Relaxed structures: F-43m CuBr(110) on Pnma CsPbBr3(010)

6 cells of CuBr(110) on 2 of CsPbBr3(010), with [1-10] along [001]; the film is strained by −0.1% and −0.2% in the plane and +0.1% along its normal. The learned potential PET-MAD placed the film on the substrate, for up to three pairs of terminations. DFT then relaxed up to 6 Å on each side of the interface, with the rest of the substrate held and the rest of the film rigid, and the same atoms of each slab alone.

The interface (120 Br, 16 Cs, 72 Cu and 16 Pb atoms), relaxed in r2SCAN+rVV10:
224
Lattice="7.9385 0 0 0 16.858 0 0 0 60.48" pbc="T T F"
Br 1.505 2.503 7.664
Br 2.477 6.724 7.664
Br 1.505 10.932 7.664
Br 2.477 15.153 7.664
Pb 3.928 4.142 7.886
Pb 0.044 8.354 7.886
Pb 3.928 12.571 7.886
Pb 0.044 16.783 7.886
Br 5.606 1.722 8.445
Br 5.606 10.151 8.445
Br 6.309 5.936 8.451
Br 6.309 14.365 8.451
Br 0.515 0.004 10.712
Br 3.457 4.221 10.716
Br 0.515 8.433 10.712
Br 3.457 12.65 10.716
Cs 7.768 3.653 10.763
Cs 4.153 7.87 10.761
Cs 7.768 12.082 10.763
Cs 4.153 16.299 10.761
Br 5.476 1.653 13.309
Br 6.432 5.868 13.309
Br 5.476 10.083 13.309
Br 6.432 14.297 13.309
Pb 0 0 13.717
Pb 3.969 4.215 13.717
Pb 0 8.429 13.717
Pb 3.969 12.643 13.717
Br 1.507 2.561 14.125
Br 2.463 6.776 14.125
Br 1.507 10.99 14.125
Br 2.463 15.204 14.125
Cs 3.791 0.582 16.656
Br 4.482 4.184 16.656
Cs 0.179 4.796 16.656
Br 7.426 8.398 16.656
Cs 3.791 9.011 16.656
Br 4.482 12.613 16.656
Cs 0.179 13.225 16.656
Br 7.426 16.827 16.656
Br 1.507 2.561 19.187
Br 2.463 6.776 19.187
Br 1.507 10.99 19.187
Br 2.463 15.204 19.187
Pb 0 0 19.595
Pb 3.969 4.215 19.595
Pb 0 8.429 19.595
Pb 3.969 12.643 19.595
Br 5.476 1.653 20.004
Br 6.432 5.868 20.004
Br 5.476 10.083 20.004
Br 6.432 14.297 20.004
Br 0.513 0.031 22.535
Cs 7.76 3.633 22.535
Br 3.457 4.245 22.535
Cs 4.148 7.847 22.535
Br 0.513 8.46 22.535
Cs 7.76 12.062 22.535
Br 3.457 12.674 22.535
Cs 4.148 16.276 22.535
Br 5.646 10.155 24.907
Br 6.465 14.374 25.028
Br 6.295 5.869 25.238
Pb 0.019 8.395 25.421
Br 1.764 10.747 25.399
Br 5.343 1.421 25.503
Pb 4.048 12.631 25.465
Pb 0.064 0.007 25.576
Pb 3.897 4.071 25.608
Br 2.357 6.614 25.66
Br 2.473 15.153 25.783
Br 1.293 2.709 26.055
Cs 0.088 12.716 27.852
Cs 4.059 8.746 27.954
Br 4.266 12.265 28.263
Br 7.842 9.212 28.375
Br 4.153 4.902 28.553
Cs 0.122 5.109 28.611
Br 7.87 16.344 28.622
Cs 4.111 16.34 28.757
Cu 4.031 3.61 30.536
Br 2.021 2.217 30.593
Br 6.065 2.234 30.634
Cu 0.122 15.234 30.711
Br 2.016 7.674 30.824
Cu 0.006 9.124 30.83
Br 2.04 13.694 30.776
Br 5.98 7.63 30.878
Br 6.117 13.707 30.878
Cu 0.089 2.821 32.012
Cu 3.991 8.217 32.12
Cu 4.051 14.082 32.075
Br 0.064 10.738 32.627
Cu 1.861 1.085 32.674
Cu 6.267 1.063 32.684
Br 4.016 10.609 32.728
Cu 5.842 12.218 32.702
Cu 2.211 12.269 32.67
Br 3.993 4.732 32.77
Br 0.042 5.128 32.816
Br 4.048 16.483 32.804
Cu 2.308 6.462 32.878
Cu 5.654 6.459 32.942
Br 0.098 16.258 32.908
Cu 0.072 3.477 34.524
Cu 4.027 14.8 34.526
Cu 4.022 9.037 34.581
Cu 0.067 9.339 34.562
Cu 4.041 3.44 34.798
Br 2.062 13.343 34.848
Cu 0.058 14.697 34.757
Br 2.037 2.099 34.878
Br 6.036 2.1 34.876
Br 1.973 7.769 34.881
Br 6.082 7.785 34.898
Br 5.995 13.348 34.862
Cu 2.045 0.615 36.774
Cu 6.014 0.615 36.774
Br 0.06 4.83 36.774
Br 4.029 4.83 36.774
Cu 2.045 6.234 36.774
Cu 6.014 6.234 36.774
Br 0.06 10.449 36.774
Br 4.029 10.449 36.774
Cu 2.045 11.854 36.774
Cu 6.014 11.854 36.774
Br 0.06 16.068 36.774
Br 4.029 16.068 36.774
Br 2.045 2.02 38.765
Br 6.014 2.02 38.765
Cu 0.06 3.425 38.765
Cu 4.029 3.425 38.765
Br 2.045 7.639 38.765
Br 6.014 7.639 38.765
Cu 0.06 9.044 38.765
Cu 4.029 9.044 38.765
Br 2.045 13.258 38.765
Br 6.014 13.258 38.765
Cu 0.06 14.663 38.765
Cu 4.029 14.663 38.765
Cu 2.045 0.615 40.756
Cu 6.014 0.615 40.756
Br 0.06 4.83 40.756
Br 4.029 4.83 40.756
Cu 2.045 6.234 40.756
Cu 6.014 6.234 40.756
Br 0.06 10.449 40.756
Br 4.029 10.449 40.756
Cu 2.045 11.854 40.756
Cu 6.014 11.854 40.756
Br 0.06 16.068 40.756
Br 4.029 16.068 40.756
Br 2.045 2.02 42.747
Br 6.014 2.02 42.747
Cu 0.06 3.425 42.747
Cu 4.029 3.425 42.747
Br 2.045 7.639 42.747
Br 6.014 7.639 42.747
Cu 0.06 9.044 42.747
Cu 4.029 9.044 42.747
Br 2.045 13.258 42.747
Br 6.014 13.258 42.747
Cu 0.06 14.663 42.747
Cu 4.029 14.663 42.747
Cu 2.045 0.615 44.738
Cu 6.014 0.615 44.738
Br 0.06 4.83 44.738
Br 4.029 4.83 44.738
Cu 2.045 6.234 44.738
Cu 6.014 6.234 44.738
Br 0.06 10.449 44.738
Br 4.029 10.449 44.738
Cu 2.045 11.854 44.738
Cu 6.014 11.854 44.738
Br 0.06 16.068 44.738
Br 4.029 16.068 44.738
Br 2.045 2.02 46.73
Br 6.014 2.02 46.73
Cu 0.06 3.425 46.73
Cu 4.029 3.425 46.73
Br 2.045 7.639 46.73
Br 6.014 7.639 46.73
Cu 0.06 9.044 46.73
Cu 4.029 9.044 46.73
Br 2.045 13.258 46.73
Br 6.014 13.258 46.73
Cu 0.06 14.663 46.73
Cu 4.029 14.663 46.73
Br 0.064 5.011 48.558
Br 4.033 5.011 48.558
Br 0.064 10.63 48.558
Br 4.033 10.63 48.558
Br 0.064 16.249 48.558
Br 4.033 16.249 48.558
Cu 2.051 0.749 48.989
Cu 6.02 0.749 48.989
Cu 2.051 6.368 48.989
Cu 6.02 6.368 48.989
Cu 2.051 11.988 48.989
Cu 6.02 11.988 48.989
Br 2.044 2.432 50.664
Br 6.014 2.432 50.664
Br 2.044 8.051 50.664
Br 6.014 8.051 50.664
Br 2.044 13.67 50.664
Br 6.014 13.67 50.664
Cu 0.059 4.048 50.768
Cu 4.028 4.048 50.768
Cu 0.059 9.668 50.768
Cu 4.028 9.668 50.768
Cu 0.059 15.287 50.768
Cu 4.028 15.287 50.768
Cu 2.059 0.13 51.541
Cu 6.028 0.13 51.541
Cu 2.059 5.749 51.541
Cu 6.028 5.749 51.541
Cu 2.059 11.369 51.541
Cu 6.028 11.369 51.541
Br 0.072 5.21 52.818
Br 4.042 5.21 52.818
Br 0.072 10.83 52.818
Br 4.042 10.83 52.818
Br 0.072 16.449 52.818
Br 4.042 16.449 52.818

The strained slab of F-43m CuBr(110) alone (72 Br and 72 Cu atoms), relaxed in r2SCAN+rVV10:
144
Lattice="7.9385 0 0 0 16.858 0 0 0 35.84" pbc="T T F"
Br 2.047 13.666 6.849
Br 6.013 13.666 6.849
Br 2.046 2.428 6.851
Br 6.015 2.43 6.851
Br 2.043 8.041 6.852
Br 6.01 8.053 6.855
Cu 0.064 2.989 8.118
Cu 4.033 2.99 8.119
Cu 0.059 8.609 8.122
Cu 4.019 8.607 8.123
Cu 0.061 14.226 8.115
Cu 4.032 14.226 8.12
Cu 2.036 1.291 8.909
Cu 6.006 1.291 8.906
Cu 2.005 6.904 8.913
Cu 5.978 6.912 8.909
Cu 2.031 12.536 8.909
Cu 6 12.528 8.908
Br 0.043 5.276 9.015
Br 4.009 5.277 9.015
Br 0.048 10.897 9.009
Br 4.016 10.896 9.015
Br 0.054 16.514 9.012
Br 4.022 16.516 9.012
Cu 0.062 3.583 10.681
Cu 4.034 3.582 10.68
Cu 0.06 9.205 10.678
Cu 4.027 9.207 10.684
Cu 0.055 14.822 10.679
Cu 4.025 14.821 10.677
Br 2.042 2.234 11.119
Br 6.012 2.233 11.117
Br 2.039 7.854 11.12
Br 6.009 7.854 11.118
Br 2.037 13.472 11.119
Br 6.008 13.473 11.117
Cu 2.038 0.647 12.947
Cu 6.007 0.647 12.947
Br 0.053 4.861 12.947
Br 4.022 4.861 12.947
Cu 2.038 6.266 12.947
Cu 6.007 6.266 12.947
Br 0.053 10.481 12.947
Br 4.022 10.481 12.947
Cu 2.038 11.886 12.947
Cu 6.007 11.886 12.947
Br 0.053 16.1 12.947
Br 4.022 16.1 12.947
Br 2.038 2.052 14.938
Br 6.007 2.052 14.938
Cu 0.053 3.457 14.938
Cu 4.022 3.457 14.938
Br 2.038 7.671 14.938
Br 6.007 7.671 14.938
Cu 0.053 9.076 14.938
Cu 4.022 9.076 14.938
Br 2.038 13.29 14.938
Br 6.007 13.29 14.938
Cu 0.053 14.695 14.938
Cu 4.022 14.695 14.938
Cu 2.038 0.647 16.93
Cu 6.007 0.647 16.93
Br 0.053 4.861 16.93
Br 4.022 4.861 16.93
Cu 2.038 6.266 16.93
Cu 6.007 6.266 16.93
Br 0.053 10.481 16.93
Br 4.022 10.481 16.93
Cu 2.038 11.886 16.93
Cu 6.007 11.886 16.93
Br 0.053 16.1 16.93
Br 4.022 16.1 16.93
Br 2.038 2.052 18.921
Br 6.007 2.052 18.921
Cu 0.053 3.457 18.921
Cu 4.022 3.457 18.921
Br 2.038 7.671 18.921
Br 6.007 7.671 18.921
Cu 0.053 9.076 18.921
Cu 4.022 9.076 18.921
Br 2.038 13.29 18.921
Br 6.007 13.29 18.921
Cu 0.053 14.695 18.921
Cu 4.022 14.695 18.921
Cu 2.038 0.647 20.912
Cu 6.007 0.647 20.912
Br 0.053 4.861 20.912
Br 4.022 4.861 20.912
Cu 2.038 6.266 20.912
Cu 6.007 6.266 20.912
Br 0.053 10.481 20.912
Br 4.022 10.481 20.912
Cu 2.038 11.886 20.912
Cu 6.007 11.886 20.912
Br 0.053 16.1 20.912
Br 4.022 16.1 20.912
Br 2.038 2.052 22.903
Br 6.007 2.052 22.903
Cu 0.053 3.457 22.903
Cu 4.022 3.457 22.903
Br 2.038 7.671 22.903
Br 6.007 7.671 22.903
Cu 0.053 9.076 22.903
Cu 4.022 9.076 22.903
Br 2.038 13.29 22.903
Br 6.007 13.29 22.903
Cu 0.053 14.695 22.903
Cu 4.022 14.695 22.903
Br 0.056 5.043 24.731
Br 4.026 5.043 24.731
Br 0.056 10.662 24.731
Br 4.026 10.662 24.731
Br 0.056 16.281 24.731
Br 4.026 16.281 24.731
Cu 2.044 0.781 25.162
Cu 6.013 0.781 25.162
Cu 2.044 6.4 25.162
Cu 6.013 6.4 25.162
Cu 2.044 12.019 25.162
Cu 6.013 12.019 25.162
Br 2.037 2.463 26.838
Br 6.006 2.463 26.838
Br 2.037 8.083 26.838
Br 6.006 8.083 26.838
Br 2.037 13.702 26.838
Br 6.006 13.702 26.838
Cu 0.051 4.08 26.941
Cu 4.021 4.08 26.941
Cu 0.051 9.699 26.941
Cu 4.021 9.699 26.941
Cu 0.051 15.319 26.941
Cu 4.021 15.319 26.941
Cu 2.051 0.162 27.715
Cu 6.021 0.162 27.715
Cu 2.051 5.781 27.715
Cu 6.021 5.781 27.715
Cu 2.051 11.4 27.715
Cu 6.021 11.4 27.715
Br 0.065 5.242 28.991
Br 4.034 5.242 28.991
Br 0.065 10.861 28.991
Br 4.034 10.861 28.991
Br 0.065 16.481 28.991
Br 4.034 16.481 28.991

The interface (120 Br, 16 Cs, 72 Cu and 16 Pb atoms), relaxed in r2SCAN+rVV10:
224
Lattice="7.9385 0 0 0 16.858 0 0 0 60.48" pbc="T T F"
Br 0.334 0.029 7.488
Br 3.622 4.257 7.492
Br 0.334 8.458 7.488
Br 3.622 12.686 7.492
Cs 7.91 3.66 7.775
Cs 4.011 7.874 7.775
Cs 7.91 12.089 7.775
Cs 4.011 16.303 7.775
Br 5.485 1.664 10.094
Br 6.424 5.88 10.097
Br 5.485 10.093 10.094
Br 6.424 14.309 10.097
Pb 3.96 4.213 10.415
Pb 0.011 8.424 10.411
Pb 3.96 12.642 10.415
Pb 0.011 16.853 10.411
Br 1.503 2.573 10.884
Br 2.468 6.785 10.884
Br 1.503 11.002 10.884
Br 2.468 15.214 10.884
Cs 3.791 0.582 13.446
Br 4.482 4.184 13.446
Cs 0.179 4.796 13.446
Br 7.426 8.398 13.446
Cs 3.791 9.011 13.446
Br 4.482 12.613 13.446
Cs 0.179 13.225 13.446
Br 7.426 16.827 13.446
Br 1.507 2.561 15.977
Br 2.463 6.776 15.977
Br 1.507 10.99 15.977
Br 2.463 15.204 15.977
Pb 0 0 16.386
Pb 3.969 4.215 16.386
Pb 0 8.429 16.386
Pb 3.969 12.643 16.386
Br 5.476 1.653 16.794
Br 6.432 5.868 16.794
Br 5.476 10.083 16.794
Br 6.432 14.297 16.794
Br 0.513 0.031 19.325
Cs 7.76 3.633 19.325
Br 3.457 4.245 19.325
Cs 4.148 7.847 19.325
Br 0.513 8.46 19.325
Cs 7.76 12.062 19.325
Br 3.457 12.674 19.325
Cs 4.148 16.276 19.325
Br 5.476 1.653 21.856
Br 6.432 5.868 21.856
Br 5.476 10.083 21.856
Br 6.432 14.297 21.856
Pb 0 0 22.264
Pb 3.969 4.215 22.264
Pb 0 8.429 22.264
Pb 3.969 12.643 22.264
Br 1.507 2.561 22.672
Br 2.463 6.776 22.672
Br 1.507 10.99 22.672
Br 2.463 15.204 22.672
Br 4.14 4.258 25.229
Cs 7.86 4.562 25.194
Cs 0.154 13.045 25.181
Br 7.415 16.648 25.219
Cs 3.827 0.47 25.26
Cs 3.83 8.881 25.327
Br 7.52 8.94 25.278
Br 4.499 12.598 25.272
Br 1.984 6.564 27.409
Br 1.782 2.452 27.498
Br 5.932 6.447 27.591
Br 2.1 14.973 27.629
Br 1.699 10.98 27.733
Br 5.882 2.264 27.785
Pb -0.001 0.23 28.066
Pb 3.91 4.396 28.112
Pb 7.874 8.54 28.116
Pb 3.908 12.784 28.155
Br 5.338 10.051 28.745
Br 5.796 15.137 28.923
Br 3.667 1.171 30.785
Br 3.793 6.851 30.804
Br 7.64 12.421 30.818
Br 7.733 6.639 30.892
Cu 5.694 10.98 30.926
Cu 5.495 16.453 30.893
Br 7.562 1.114 31.064
Br 3.626 12.338 31.251
Cu 1.736 0.64 32.142
Cu 5.684 6.124 32.143
Cu 1.482 11.592 32.127
Cu 1.85 6.34 32.154
Cu 3.624 2.239 32.879
Br 5.735 3.819 32.938
Cu 3.883 7.875 32.941
Cu 7.599 7.865 32.913
Cu 7.822 13.52 32.892
Cu 0.011 2.473 32.978
Br 1.856 4.021 32.967
Br 5.747 9.57 32.952
Br 1.741 15.191 32.998
Br 5.842 15.202 32.98
Br 1.739 9.393 33.059
Cu 3.822 13.93 33.053
Cu 5.701 5.436 34.667
Cu 1.689 11.151 34.706
Cu 1.747 16.848 34.713
Cu 1.736 5.582 34.761
Cu 5.651 11.069 34.831
Cu 5.736 16.676 34.842
Br 3.78 1.27 35.065
Br 7.676 1.29 35.074
Br 3.766 6.87 35.114
Br 7.654 6.857 35.108
Br 3.702 12.501 35.054
Br 7.638 12.498 35.064
Cu 3.721 2.798 36.956
Cu 7.69 2.798 36.956
Br 1.736 4.203 36.956
Br 5.706 4.203 36.956
Cu 3.721 8.417 36.956
Cu 7.69 8.417 36.956
Br 1.736 9.822 36.956
Br 5.706 9.822 36.956
Cu 3.721 14.036 36.956
Cu 7.69 14.036 36.956
Br 1.736 15.441 36.956
Br 5.706 15.441 36.956
Br 3.721 1.393 38.948
Br 7.69 1.393 38.948
Cu 1.736 5.607 38.948
Cu 5.706 5.607 38.948
Br 3.721 7.012 38.948
Br 7.69 7.012 38.948
Cu 1.736 11.227 38.948
Cu 5.706 11.227 38.948
Br 3.721 12.632 38.948
Br 7.69 12.632 38.948
Cu 1.736 16.846 38.948
Cu 5.706 16.846 38.948
Cu 3.721 2.798 40.939
Cu 7.69 2.798 40.939
Br 1.736 4.203 40.939
Br 5.706 4.203 40.939
Cu 3.721 8.417 40.939
Cu 7.69 8.417 40.939
Br 1.736 9.822 40.939
Br 5.706 9.822 40.939
Cu 3.721 14.036 40.939
Cu 7.69 14.036 40.939
Br 1.736 15.441 40.939
Br 5.706 15.441 40.939
Br 3.721 1.393 42.93
Br 7.69 1.393 42.93
Cu 1.736 5.607 42.93
Cu 5.706 5.607 42.93
Br 3.721 7.012 42.93
Br 7.69 7.012 42.93
Cu 1.736 11.227 42.93
Cu 5.706 11.227 42.93
Br 3.721 12.632 42.93
Br 7.69 12.632 42.93
Cu 1.736 16.846 42.93
Cu 5.706 16.846 42.93
Cu 3.721 2.798 44.921
Cu 7.69 2.798 44.921
Br 1.736 4.203 44.921
Br 5.706 4.203 44.921
Cu 3.721 8.417 44.921
Cu 7.69 8.417 44.921
Br 1.736 9.822 44.921
Br 5.706 9.822 44.921
Cu 3.721 14.036 44.921
Cu 7.69 14.036 44.921
Br 1.736 15.441 44.921
Br 5.706 15.441 44.921
Br 3.721 1.393 46.912
Br 7.69 1.393 46.912
Cu 1.736 5.607 46.912
Cu 5.706 5.607 46.912
Br 3.721 7.012 46.912
Br 7.69 7.012 46.912
Cu 1.736 11.227 46.912
Cu 5.706 11.227 46.912
Br 3.721 12.632 46.912
Br 7.69 12.632 46.912
Cu 1.736 16.846 46.912
Cu 5.706 16.846 46.912
Br 1.74 4.021 48.741
Br 5.709 4.021 48.741
Br 1.74 9.641 48.741
Br 5.709 9.641 48.741
Br 1.74 15.26 48.741
Br 5.709 15.26 48.741
Cu 3.727 2.664 49.171
Cu 7.697 2.664 49.171
Cu 3.727 8.283 49.171
Cu 7.697 8.283 49.171
Cu 3.727 13.902 49.171
Cu 7.697 13.902 49.171
Br 3.721 0.981 50.847
Br 7.69 0.981 50.847
Br 3.721 6.601 50.847
Br 7.69 6.601 50.847
Br 3.721 12.22 50.847
Br 7.69 12.22 50.847
Cu 1.735 4.984 50.95
Cu 5.704 4.984 50.95
Cu 1.735 10.603 50.95
Cu 5.704 10.603 50.95
Cu 1.735 16.223 50.95
Cu 5.704 16.223 50.95
Cu 3.735 3.283 51.724
Cu 7.704 3.283 51.724
Cu 3.735 8.902 51.724
Cu 7.704 8.902 51.724
Cu 3.735 14.521 51.724
Cu 7.704 14.521 51.724
Br 1.749 3.822 53.001
Br 5.718 3.822 53.001
Br 1.749 9.441 53.001
Br 5.718 9.441 53.001
Br 1.749 15.061 53.001
Br 5.718 15.061 53.001
